Relaxed crystal structures

Sb2SiS5 (I4mm), relaxed in r2SCAN+rVV10:
{"group": "I4mm", "cell": {"a": 6.426, "c": 9.802}, "sites": [["Sb", "4b", 0, 0.5, 0], ["Si", "2a", 0, 0, 0.192], ["S", "2a", 0, 0, 0.4051], ["S", "8c", 0.2395, 0.2395, 0.1338]]}

Sb2SiS5 (P-1), relaxed in r2SCAN+rVV10:
{"group": "P-1", "cell": {"a": 11.004, "b": 11.367, "c": 6.824, "alpha": 81.22, "beta": 104.49, "gamma": 98.99}, "sites": [["Sb", "2i", 0.4402, 0.7113, 0.5473], ["Sb", "2i", 0.2947, 0.7982, 0.9308], ["Sb", "2i", 0.0215, 0.3258, 0.4334], ["Sb", "2i", 0.1958, 1.0253, 0.2076], ["Si", "2i", 0.324, 0.1602, 0.7304], ["Si", "2i", 0.271, 0.4653, 0.189], ["S", "2i", 0.1272, 0.3136, 0.1654], ["S", "2i", 0.1976, 0.8078, 0.2196], ["S", "2i", 0.2108, 0.5805, 0.9109], ["S", "2i", 0.3745, 1.0618, 1.0302], ["S", "2i", 0.1406, 0.1912, 0.7251], ["S", "2i", 0.1129, 0.8613, 0.6533], ["S", "2i", 0.2755, 0.5295, 0.4639], ["S", "2i", 0.3674, 1.0577, 0.522], ["S", "2i", 0.4307, 0.3969, 0.1509], ["S", "2i", 0.4665, 0.3125, 0.7329]]}

Sb2SiS5 (P21/c), relaxed in r2SCAN+rVV10:
{"group": "P2_1/c", "cell": {"a": 16.95, "b": 7.433, "c": 6.553, "beta": 85.47}, "sites": [["Sb", "4e", 0.3564, 0.1227, 0.5899], ["Sb", "4e", 0.3775, 0.6268, 0.6244], ["Si", "4e", 0.0449, 0.1435, 0.9293], ["S", "4e", 0.0919, 0.3549, 0.1097], ["S", "4e", 0.0807, 0.8835, 0.0294], ["S", "4e", 0.5372, 0.1516, 0.2107], ["S", "4e", 0.2707, 0.1677, 0.9017], ["S", "4e", 0.279, 0.6518, 1.0176]]}

Sb2SiS5 (P1), relaxed in r2SCAN+rVV10:
{"group": "P1", "cell": {"a": 18.303, "b": 7.673, "c": 11.526, "alpha": 90.08, "beta": 88.62, "gamma": 89.79}, "sites": [["Sb", "1a", 0.37, 0.125, 0.326], ["Sb", "1a", 0.3697, 0.6257, 0.3289], ["Sb", "1a", 0.3337, 0.3755, 0.6661], ["Sb", "1a", 0.3331, 0.8738, 0.6686], ["Sb", "1a", 0.4454, 0.3739, 0.041], ["Sb", "1a", 0.4453, 0.8735, 0.0395], ["Sb", "1a", 0.2654, 0.127, 0.9698], ["Sb", "1a", 0.2638, 0.6276, 0.9675], ["Sb", "1a", 0.6804, 0.1255, 0.156], ["Sb", "1a", 0.6799, 0.6234, 0.1523], ["Sb", "1a", 0.6445, 0.3733, 0.8169], ["Sb", "1a", 0.6444, 0.8743, 0.8164], ["Sb", "1a", 0.7499, 0.3712, 0.4512], ["Sb", "1a", 0.7507, 0.8712, 0.448], ["Sb", "1a", 0.5696, 0.1245, 0.5338], ["Sb", "1a", 0.5691, 0.6248, 0.5368], ["Si", "1a", 0.0455, 0.1335, 1.0281], ["Si", "1a", 0.0488, 0.1305, 0.5287], ["Si", "1a", 0.0595, 0.3584, 0.2805], ["Si", "1a", 0.0367, 0.3654, 0.7763], ["Si", "1a", 0.967, 0.8619, 0.1195], ["Si", "1a", 0.963, 0.8633, 0.6209], ["Si", "1a", 0.9775, 0.6305, 0.3704], ["Si", "1a", 0.9542, 0.6354, 0.8701], ["S", "1a", 0.4803, 0.1252, 0.1964], ["S", "1a", 0.4792, 0.6238, 0.1956], ["S", "1a", 0.2322, 0.3801, 0.8221], ["S", "1a", 0.2306, 0.874, 0.8215], ["S", "1a", 0.4262, 0.3753, 0.4406], ["S", "1a", 0.4264, 0.8747, 0.4399], ["S", "1a", 0.2689, 0.1242, 0.5728], ["S", "1a", 0.269, 0.6252, 0.5704], ["S", "1a", 0.3213, 0.3733, 0.1283], ["S", "1a", 0.322, 0.8782, 0.1291], ["S", "1a", 0.3893, 0.1245, 0.8886], ["S", "1a", 0.3893, 0.6259, 0.8911], ["S", "1a", 0.7838, 0.1239, 0.2993], ["S", "1a", 0.782, 0.6181, 0.3007], ["S", "1a", 0.5348, 0.3758, 0.6931], ["S", "1a", 0.5345, 0.8737, 0.6938], ["S", "1a", 0.7447, 0.3732, 0.0523], ["S", "1a", 0.7441, 0.875, 0.0541], ["S", "1a", 0.5876, 0.125, 0.9331], ["S", "1a", 0.5882, 0.6245, 0.9344], ["S", "1a", 0.6251, 0.3719, 0.3817], ["S", "1a", 0.6258, 0.8744, 0.3795], ["S", "1a", 0.6926, 0.1224, 0.6149], ["S", "1a", 0.6934, 0.6244, 0.6137], ["S", "1a", 0.0987, 0.3523, 0.104], ["S", "1a", 0.0854, 0.3632, 0.6064], ["S", "1a", 0.1008, 0.1299, 0.3601], ["S", "1a", 0.0779, 0.1333, 0.8508], ["S", "1a", 0.9166, 0.6395, 1.0464], ["S", "1a", 0.9258, 0.6317, 0.5395], ["S", "1a", 0.9377, 0.8645, 0.2984], ["S", "1a", 0.9104, 0.8615, 0.7888], ["S", "1a", 0.0822, 0.8846, 0.0865], ["S", "1a", 0.0789, 0.8864, 0.6025], ["S", "1a", 0.0935, 0.6028, 0.3492], ["S", "1a", 0.0695, 0.6102, 0.8446], ["S", "1a", 0.9313, 0.1118, 1.0618], ["S", "1a", 0.932, 0.1072, 0.5471], ["S", "1a", 0.9441, 0.3877, 0.3001], ["S", "1a", 0.9207, 0.3904, 0.8015]]}

Sb2SiS5 (P-1), relaxed in r2SCAN+rVV10:
{"group": "P-1", "cell": {"a": 36.884, "b": 7.596, "c": 5.882, "alpha": 89.79, "beta": 85.33, "gamma": 90.59}, "sites": [["Sb", "2i", 0.4519, 0.1225, 0.1237], ["Sb", "2i", 0.452, 0.6227, 0.1233], ["Sb", "2i", 0.2417, 0.3615, 0.3024], ["Sb", "2i", 0.2422, 0.8618, 0.3048], ["Sb", "2i", 0.3677, 0.3675, 0.479], ["Sb", "2i", 0.3679, 0.8675, 0.4794], ["Sb", "2i", 0.3284, 0.1167, 0.9725], ["Sb", "2i", 0.3279, 0.6164, 0.9715], ["Si", "2i", 0.1037, 0.141, 0.0084], ["Si", "2i", 0.1039, 0.3703, 0.5092], ["Si", "2i", 0.0619, 0.8666, 0.1985], ["Si", "2i", 0.0621, 0.6387, 0.6998], ["S", "2i", 0.1248, 0.3707, 0.1595], ["S", "2i", 0.1268, 0.147, 0.6625], ["S", "2i", 0.04, 0.639, 0.0474], ["S", "2i", 0.04, 0.8636, 0.5465], ["S", "2i", 0.1195, 0.8933, 0.1393], ["S", "2i", 0.1197, 0.6201, 0.637], ["S", "2i", 0.046, 0.1138, 0.0662], ["S", "2i", 0.0463, 0.3887, 0.5723], ["S", "2i", 0.4167, 0.1195, 0.5223], ["S", "2i", 0.4167, 0.62, 0.5216], ["S", "2i", 0.2788, 0.3648, 0.9232], ["S", "2i", 0.279, 0.8639, 0.9242], ["S", "2i", 0.4889, 0.3742, 0.2667], ["S", "2i", 0.489, 0.874, 0.2665], ["S", "2i", 0.2045, 0.1082, 1.1789], ["S", "2i", 0.204, 0.6119, 1.185], ["S", "2i", 0.3823, 0.3688, 1.0674], ["S", "2i", 0.3821, 0.8696, 1.0672], ["S", "2i", 0.3137, 0.1155, 0.3815], ["S", "2i", 0.3137, 0.6143, 0.3812]]}

Sb2SiS5 (P21/c), relaxed in r2SCAN+rVV10:
{"group": "P2_1/c", "cell": {"a": 10.897, "b": 13.33, "c": 7.353, "beta": 126.44}, "sites": [["Sb", "4e", 0.1494, 0.3249, 0.5638], ["Sb", "4e", 0.3755, 0.7413, -0.0285], ["Si", "4e", 0.1783, 0.5411, 0.4265], ["S", "4e", 0.2854, 0.4816, 0.7572], ["S", "4e", 0.0386, 0.4207, 0.213], ["S", "4e", 0.3313, 0.5822, 0.3497], ["S", "4e", 0.0659, 0.6793, 0.3908], ["S", "4e", 0.435, 0.2721, 0.1129]]}

Sb2SiS5 (P21/c), relaxed in r2SCAN+rVV10:
{"group": "P2_1/a", "cell": {"a": 14.482, "b": 7.125, "c": 8.375, "beta": 101}, "sites": [["Sb", "4e", 0.139, -0.0759, -0.0044], ["Sb", "4e", 0.0435, 0.2761, 0.3825], ["Si", "4e", 0.2078, -0.0294, 0.6569], ["S", "4e", 0.1295, -0.0222, 0.4121], ["S", "4e", 0.3493, 0.0415, 0.6496], ["S", "4e", 0.1486, 0.1776, 0.7927], ["S", "4e", 0.1933, 0.7157, 0.778], ["S", "4e", 0.0195, 0.2239, 0.0858]]}

Sb2SiS5 (P-1), relaxed in r2SCAN+rVV10:
{"group": "P-1", "cell": {"a": 9.795, "b": 7.166, "c": 6.828, "alpha": 73.97, "beta": 84.03, "gamma": 83.17}, "sites": [["Sb", "2i", 0.17, 0.1687, 0.4374], ["Sb", "2i", 0.1133, 0.6827, -0.0294], ["Si", "2i", 0.4201, 0.053, 0.1667], ["S", "2i", -0.0442, -0.0401, 0.7906], ["S", "2i", 0.0523, 0.4823, 0.7522], ["S", "2i", 0.3513, 0.34, 0.1842], ["S", "2i", 0.3343, 0.8682, 0.4384], ["S", "2i", 0.6364, 0.9852, 0.1171]]}

Bi2SiS5 (P-1), relaxed in r2SCAN+rVV10:
{"group": "P-1", "cell": {"a": 9.553, "b": 8.505, "c": 6.905, "alpha": 51.37, "beta": 82.79, "gamma": 87.77}, "sites": [["Bi", "2i", 0.1599, 0.0363, 0.1474], ["Bi", "2i", 0.1306, 0.4927, 0.1972], ["Si", "2i", 0.4208, 0.3251, -0.2667], ["S", "2i", 0.0327, 0.2796, 0.7436], ["S", "2i", 0.0606, 0.7549, 0.7328], ["S", "2i", 0.3609, 0.2995, 0.0566], ["S", "2i", 0.3572, 0.6132, 0.4061], ["S", "2i", 0.6564, 0.9303, 0.2088]]}

Sb2SiS5 (Cc), relaxed in r2SCAN+rVV10:
{"group": "Cc", "cell": {"a": 23.011, "b": 6.649, "c": 5.821, "beta": 89.57}, "sites": [["Sb", "4a", 0.175, 0.2081, 0.96], ["Sb", "4a", 0.8439, 0.3043, 0.9299], ["Si", "4a", 0.0159, 0.3522, -0.0998], ["S", "4a", 0.0293, 0.6459, 0.0342], ["S", "4a", 0.0739, 0.131, 0.0317], ["S", "4a", 0.9425, 0.1875, 0.0151], ["S", "4a", 0.2025, 0.8583, 0.8641], ["S", "4a", 0.8494, 0.6653, 0.0055]]}

Sb2SiS5 (P2/c), relaxed in r2SCAN+rVV10:
{"group": "P2/c", "cell": {"a": 6.789, "b": 6.498, "c": 11.406, "beta": 121.23}, "sites": [["Sb", "4g", 0.2494, 0.2184, 0.0801], ["Si", "2e", 0, 0.1618, 0.25], ["S", "2f", 0.5, 0.4737, 0.25], ["S", "4g", 0.1185, 0.3305, 0.4345], ["S", "4g", 0.2619, 0.0261, 0.7562]]}

Sb2SiS5 (P21212), relaxed in r2SCAN+rVV10:
{"group": "P2_12_12", "cell": {"a": 6.749, "b": 9.82, "c": 6.372}, "sites": [["Sb", "4c", 0.396, 0.8297, 0.713], ["Si", "2a", 0, 0, 0.6613], ["S", "2b", 0.5, 0, 0.9707], ["S", "4c", 0.0402, 0.817, 0.835], ["S", "4c", 0.2549, 0.0024, 0.4646]]}

Sb2SiS5 (C2/c), relaxed in r2SCAN+rVV10:
{"group": "C2/c", "cell": {"a": 6.749, "b": 18.248, "c": 6.948, "beta": 76.58}, "sites": [["Sb", "8f", 0.6686, 0.8749, 0.0027], ["Si", "4e", 0, 0.847, 0.25], ["S", "4e", 0.5, 0.9677, 0.25], ["S", "8f", 0.0297, 0.9081, 0.9863], ["S", "8f", 0.2696, 0.785, 0.2399]]}

Sb2SiS5 (P21), relaxed in r2SCAN+rVV10:
{"group": "P2_1", "cell": {"a": 7.232, "b": 9.786, "c": 6.008, "beta": 99.65}, "sites": [["Sb", "2a", 0.5565, 0.941, 0.998], ["Sb", "2a", 0.8472, 0.1929, 0.3355], ["Si", "2a", 0.2073, 0.0532, 0.2], ["S", "2a", 0.6864, 0.1746, -0.0583], ["S", "2a", 0.2276, 1.0173, 0.8543], ["S", "2a", 0.1604, 0.2613, 0.2704], ["S", "2a", 0.4725, 0.986, 0.3801], ["S", "2a", 0.9744, 0.9529, 0.3056]]}

Sb2SiS5 (P21/c), relaxed in r2SCAN+rVV10:
{"group": "P2_1/c", "cell": {"a": 5.879, "b": 11.579, "c": 12.759, "beta": 96.71}, "sites": [["Sb", "4e", 0.1896, 0.6637, 0.532], ["Sb", "4e", 0.7477, 0.8949, 0.5682], ["Si", "4e", 0.8935, 0.6313, 0.3068], ["S", "4e", 0.2551, 0.6472, 0.3458], ["S", "4e", 0.7817, 0.6301, 0.4617], ["S", "4e", 0.1633, 0.8785, 0.5495], ["S", "4e", 0.7961, 0.0228, 0.7227], ["S", "4e", 0.7552, 0.7361, 0.7033]]}

Sb2SiS5 (C2/c), relaxed in r2SCAN+rVV10:
{"group": "C2/c", "cell": {"a": 17.673, "b": 8.327, "c": 13.078, "beta": 123.11}, "sites": [["Sb", "8f", 0.5671, 0.8211, 0.4523], ["Sb", "8f", 0.1297, 0.2923, 0.8226], ["Si", "8f", 0.3225, 0.575, 0.1588], ["S", "8f", 0.4188, 0.4485, 0.3189], ["S", "8f", 0.3626, 0.8186, 0.1686], ["S", "8f", 0.1999, 0.5771, 0.1536], ["S", "8f", 0.3196, 0.4377, 0.0197], ["S", "8f", 0.0272, 0.3889, 0.9029]]}

Sb2SiS5 (C2), relaxed in r2SCAN+rVV10:
{"group": "C2", "cell": {"a": 10.371, "b": 6.635, "c": 6.902, "beta": 106.55}, "sites": [["Sb", "4c", 0.1611, 0, 0.6804], ["Si", "2a", 0, 0.9503, 0], ["S", "2b", 0, 0.2567, 0.5], ["S", "4c", 0.0149, 0.7669, 0.2598], ["S", "4c", 0.1763, 0.1209, 0.0275]]}

Sb2SiS5 (P21/c), relaxed in r2SCAN+rVV10:
{"group": "P2_1/c", "cell": {"a": 9.392, "b": 8.952, "c": 13.308, "beta": 133.16}, "sites": [["Sb", "4e", 0.0998, 0.006, 0.3748], ["Sb", "4e", 0.3273, 0.6332, 0.5764], ["Si", "4e", 0.3381, 0.7451, 0.8352], ["S", "4e", 0.0283, 0.7107, 0.9474], ["S", "4e", 0.0809, 0.6154, 0.6944], ["S", "4e", 0.2683, 0.5243, 0.3193], ["S", "4e", 0.4533, 0.2252, 0.6798], ["S", "4e", 0.4812, 0.6748, 0.0404]]}

SiAs2S5 (P21/c), relaxed in r2SCAN+rVV10:
{"group": "P2_1/c", "cell": {"a": 9.32, "b": 8.984, "c": 12.946, "beta": 134.83}, "sites": [["As", "4e", 0.0787, -0.0131, 0.3563], ["As", "4e", 0.3333, 0.6571, 0.5745], ["Si", "4e", 0.3226, 0.747, 0.8252], ["S", "4e", 0.0357, 0.7128, 0.9407], ["S", "4e", 0.0496, 0.6232, 0.6791], ["S", "4e", 0.2644, 0.5193, 0.3081], ["S", "4e", 0.4619, 0.2225, 0.6848], ["S", "4e", 0.4883, 0.6791, 0.0442]]}

SiAs2S5 (P2/c), relaxed in r2SCAN+rVV10:
{"group": "P2/c", "cell": {"a": 6.868, "b": 6.283, "c": 11.586, "beta": 123.1}, "sites": [["As", "4g", 0.2406, 0.1964, 0.102], ["Si", "2e", 0, 0.1473, 0.25], ["S", "2f", 0.5, 0.4427, 0.25], ["S", "4g", 0.097, 0.3299, 0.4282], ["S", "4g", 0.2647, 0.0438, 0.7614]]}
